Relaxed structures: amorphous In64Zn22Sn14 oxide

A learned potential made each cell by melting and quenching, and DFT then relaxed it at 0 K.

A cell of the glass, with its volume free (In26O58Sn5Zn9), relaxed in r2SCAN+rVV10:
98
Lattice="10.9536 0 0 0 10.9536 0 0 0 10.9536" pbc="T T T"
O 8.978 0.902 0.401
Sn 10.747 6.828 0.439
In 2.435 9.709 0.407
Zn 0.897 2.13 0.466
O 5.365 8.383 0.501
In 10.154 10.123 0.616
O 4.847 3.306 0.727
O 1.028 5.328 0.661
O 7.726 3.821 0.966
In 7.778 5.92 1.011
O 0.647 8.529 1.001
O 3.766 6.199 1.154
Sn 9.225 2.588 1.429
In 6.701 9.829 1.373
In 4.319 1.57 1.666
O 8.629 9.334 1.852
Zn 2.15 5.425 2.12
O 9.657 6.205 2.05
O 0.147 2.44 2.254
Zn 4.953 4.573 2.284
O 3.109 9.242 2.311
O 6.261 6.079 2.4
O 5.801 0.397 2.529
In 4.493 7.673 2.484
O 0.085 10.639 2.523
O 2.729 1.484 2.971
O 8.567 1.701 3.126
O 6.168 8.759 3.241
In 1.25 8.931 3.237
O 5.257 2.98 3.413
O 3.154 4.594 3.449
O 1.471 6.858 3.391
In 9.067 10.387 3.592
Sn 0.852 1.119 3.705
Zn 6.887 2.189 3.772
In 10.285 6.448 4.066
In 6.775 6.964 4.261
O 10.317 8.555 4.263
In 5.444 10.444 4.394
O 4.571 6.822 4.49
In 3.488 2.817 4.557
O 8.389 5.707 4.634
O 1.665 10.407 4.77
O 7.498 10.725 4.933
In 2.632 5.99 5.031
O 10.241 0.424 5.107
O 1.374 2.421 5.089
O 0.546 5.472 5.463
O 4.444 1.195 5.569
O 7.128 2.632 5.837
O 4.331 9.444 5.773
Zn 0.035 9.523 5.91
O 6.872 7.83 6.151
In 8.84 1.4 6.259
O 2.918 4.128 6.281
In 7.872 4.604 6.304
Sn 0.796 3.751 6.404
O 9.696 3.391 6.485
Zn 7.739 9.473 6.503
In 2.906 10.775 6.503
In 4.854 7.603 6.587
O 2.903 7 6.847
O 9.49 8.794 6.943
O 5.942 5.356 6.982
In 5.793 1.574 7.193
O 7.38 0.204 7.502
O 1.347 9.476 7.466
Zn 4.273 4.579 7.613
O 1.903 1.254 7.779
O 8.668 5.593 8.093
O 4.43 0.121 8.151
O 9.853 1.346 8.205
O 0.588 4.111 8.313
Zn 1.98 7.787 8.33
Zn 6.883 6.308 8.471
O 4.864 2.897 8.567
In 9.624 7.621 8.581
In 0.404 10.944 8.638
O 5.538 7.784 8.694
In 9.571 3.518 8.819
O 7.627 2.67 8.99
O 3.552 5.544 9.187
In 3.319 1.595 9.296
In 8.265 0.526 9.405
O 0.511 6.93 9.391
O 9.746 9.718 9.534
In 5.056 9.723 9.578
In 1.789 4.726 9.827
O 3.183 8.451 9.838
In 6.242 3.51 10.248
O 6.287 5.662 10.298
Sn 4.551 6.832 10.345
O 6.68 10.629 10.408
O 8.932 7.03 10.546
O 2.376 2.886 10.556
O 0.997 0.192 10.698
O 10.295 3.286 10.758
O 3.878 0.267 10.934

A cell of the glass, with its volume free (In26O60Sn6Zn9), relaxed in r2SCAN+rVV10:
101
Lattice="10.9331 0 0 0 10.9331 0 0 0 10.9331" pbc="T T T"
Zn 9.337 4.093 0.206
O 7.943 7.594 0.181
Zn 4.167 9.365 0.19
Sn 6.369 3.613 0.402
O 5.848 10.22 0.392
O 0.43 3.98 0.453
In 1.03 9.869 0.728
O 0.17 0.782 0.756
In 10.037 7.18 0.771
Zn 9.257 1.082 0.897
In 3.046 6.161 0.947
Zn 7.602 9.422 0.935
O 8.084 2.61 0.998
In 6.161 7 1.306
O 1.131 6.657 1.524
Zn 3.411 2.392 1.628
O 2.844 9.268 1.698
O 5.342 2.467 1.754
O 6.532 5.046 1.789
O 9.467 5.42 1.82
O 10.604 8.808 2.005
O 2.919 4.326 2.186
O 8.285 10.838 2.226
In 0.517 4.689 2.456
O 2.412 1.047 2.575
In 6.618 1.076 2.565
O 4.367 6.706 2.585
O 7.204 8.175 2.672
Zn 7.981 5.164 3.063
Zn 0.946 7.599 3.287
Sn 3.237 10.306 3.345
O 5.232 10.506 3.258
O 10.768 2.948 3.37
In 9.468 9.718 3.523
Sn 4.255 4.998 3.655
In 1.243 1.664 4.184
O 7.489 2.059 4.241
O 0.942 5.824 4.177
O 2.145 8.765 4.323
In 6.188 8.923 4.276
O 6.136 4.814 4.404
O 0.005 10.917 4.392
Zn 9.253 3.097 4.533
O 3.845 3.251 4.678
O 8.885 5.048 4.771
O 10.175 8.116 4.819
O 7.916 9.928 5.019
O 2.921 0.331 5.067
In 5.784 2.845 5.327
O 3.521 5.782 5.357
In 10.646 6.038 5.818
O 6.802 7.56 5.82
O 4.648 9.079 5.757
In 3.03 7.645 5.913
In 0.774 9.67 5.872
In 7.991 0.773 6.069
O 5.823 0.9 6.054
O 1.42 2.431 6.059
In 7.255 5.53 6.115
O 9.295 2.361 6.334
In 2.595 4.105 6.337
In 8.733 8.387 6.382
Sn 4.128 10.915 6.643
O 1.071 7.638 6.83
O 6.742 3.733 6.966
O 9.93 10.006 6.975
O 0.722 4.798 7.188
O 8.962 6.384 7.161
O 2.303 9.958 7.348
In 0.034 2.512 7.583
In 5.83 8.359 7.608
O 3.579 1.469 7.842
O 3.943 4.459 7.9
O 3.776 7.566 7.929
O 8.013 0.825 8.202
O 5.174 10.166 8.308
O 6.222 6.432 8.364
O 7.945 8.772 8.377
In 7.875 3.021 8.507
O 0.125 0.722 8.78
In 1.72 8.158 8.785
Sn 9.561 10.269 8.927
In 2.17 0.462 8.998
O 1.661 3.02 9.054
O 9.803 3.389 9.125
Sn 4.358 6.016 9.098
In 8.188 6.632 9.207
In 3.899 2.907 9.314
In 0.657 4.872 9.354
In 6.487 0.236 9.587
O 6.044 2.324 9.706
O 2.314 6.247 9.783
O 10.13 6.234 9.876
O 10.866 8.953 9.898
O 7.618 4.627 10.044
O 2.528 9.63 10.09
O 8.457 10.685 10.526
O 4.564 4.576 10.612
O 3.042 1.601 10.762
O 4.623 7.333 10.796
Zn 1.074 2.253 10.883

A cell of the glass, with its volume free (In26O58Sn5Zn9), relaxed in r2SCAN+rVV10:
98
Lattice="10.8448 0 0 0 10.8448 0 0 0 10.8448" pbc="T T T"
Zn 4.255 5.314 0.398
O 5.533 7.079 0.625
O 1.028 8.961 0.65
O 8.709 5.683 0.654
O 4.451 9.612 0.945
O 3.189 3.554 1.14
Sn 1.106 7.029 1.093
Zn 10.115 9.742 1.139
In 6.548 10.39 1.224
O 5.768 4.281 1.265
O 6.655 1.6 1.393
O 10.305 2.192 1.502
Zn 8.41 2.39 1.595
O 2.935 6.361 1.6
O 8.333 9.431 1.573
In 2.504 10.395 1.664
O 0.391 5.06 1.759
In 4.76 2.443 2.039
Sn 4.563 7.91 2.215
O 0.563 10.636 2.533
In 9.37 5.695 2.648
O 10.655 7.5 2.588
O 3.891 0.715 2.699
In 2.175 4.479 2.672
O 8.126 3.813 2.874
O 6.003 9.216 3.037
O 2.924 8.723 3.105
Zn 0.38 1.61 3.172
Zn 7.932 8.547 3.239
In 6.209 4.91 3.419
O 4.807 6.522 3.635
O 7.705 6.611 3.552
O 1.91 2.672 3.672
O 4.734 3.399 3.919
In 0.456 9.111 3.903
In 4.905 10.689 4.253
O 9.219 9.254 4.507
O 6.66 0.891 4.661
In 8.817 3.108 4.719
O 9.862 4.937 4.65
O 2.437 5.133 4.703
O 10.111 1.432 4.84
In 3.342 7.25 4.992
O 1.293 7.682 5.211
Sn 3.086 3.087 5.296
O 7.106 4.325 5.375
In 0.594 5.785 5.601
In 8.09 6.237 5.614
O 4.313 9.169 5.566
O 1.264 10.329 5.58
In 8.327 10.81 5.589
O 4.033 1.246 5.742
In 5.994 2.422 6.106
O 6.256 6.754 6.299
O 8.132 2.092 6.407
O 1.453 2.733 6.472
O 9.75 7.035 6.48
Zn 0.062 8.803 6.546
Sn 0.369 0.975 6.665
O 4.452 3.774 6.666
Zn 3.094 10.558 6.714
O 7.145 9.689 7.04
O 3.787 7 7.069
Sn 5.537 8.472 7.051
O 9.762 10.346 7.136
O 1.122 5.456 7.535
In 5.172 5.411 7.77
Zn 0.622 3.672 8.022
O 1.79 0.354 8.052
O 10.28 1.991 8.187
In 8.394 3.029 8.244
O 0.803 8.192 8.209
O 4.479 9.932 8.162
O 6.429 2.145 8.335
In 10.179 6.686 8.522
O 9.619 4.668 8.616
In 2.405 6.598 8.684
O 5.857 7.4 8.795
In 8.425 9.729 8.803
Zn 5.492 0.58 8.906
O 6.743 4.763 9.107
O 3.723 5.029 9.392
O 8.652 7.76 9.38
In 1.411 9.717 9.498
O 0.944 3.27 9.942
O 2.871 8.15 9.939
In 4.82 8.721 9.974
O 6.645 10.141 9.963
O 10.039 10.387 10.05
In 2.817 2.531 10.201
O 0.644 6.198 10.188
In 10.631 1.488 10.349
In 7.247 6.503 10.268
O 4.684 1.784 10.353
O 8.583 2.764 10.394
In 6.371 3.092 10.383
O 1.852 0.675 10.8
In 10.201 4.442 10.751
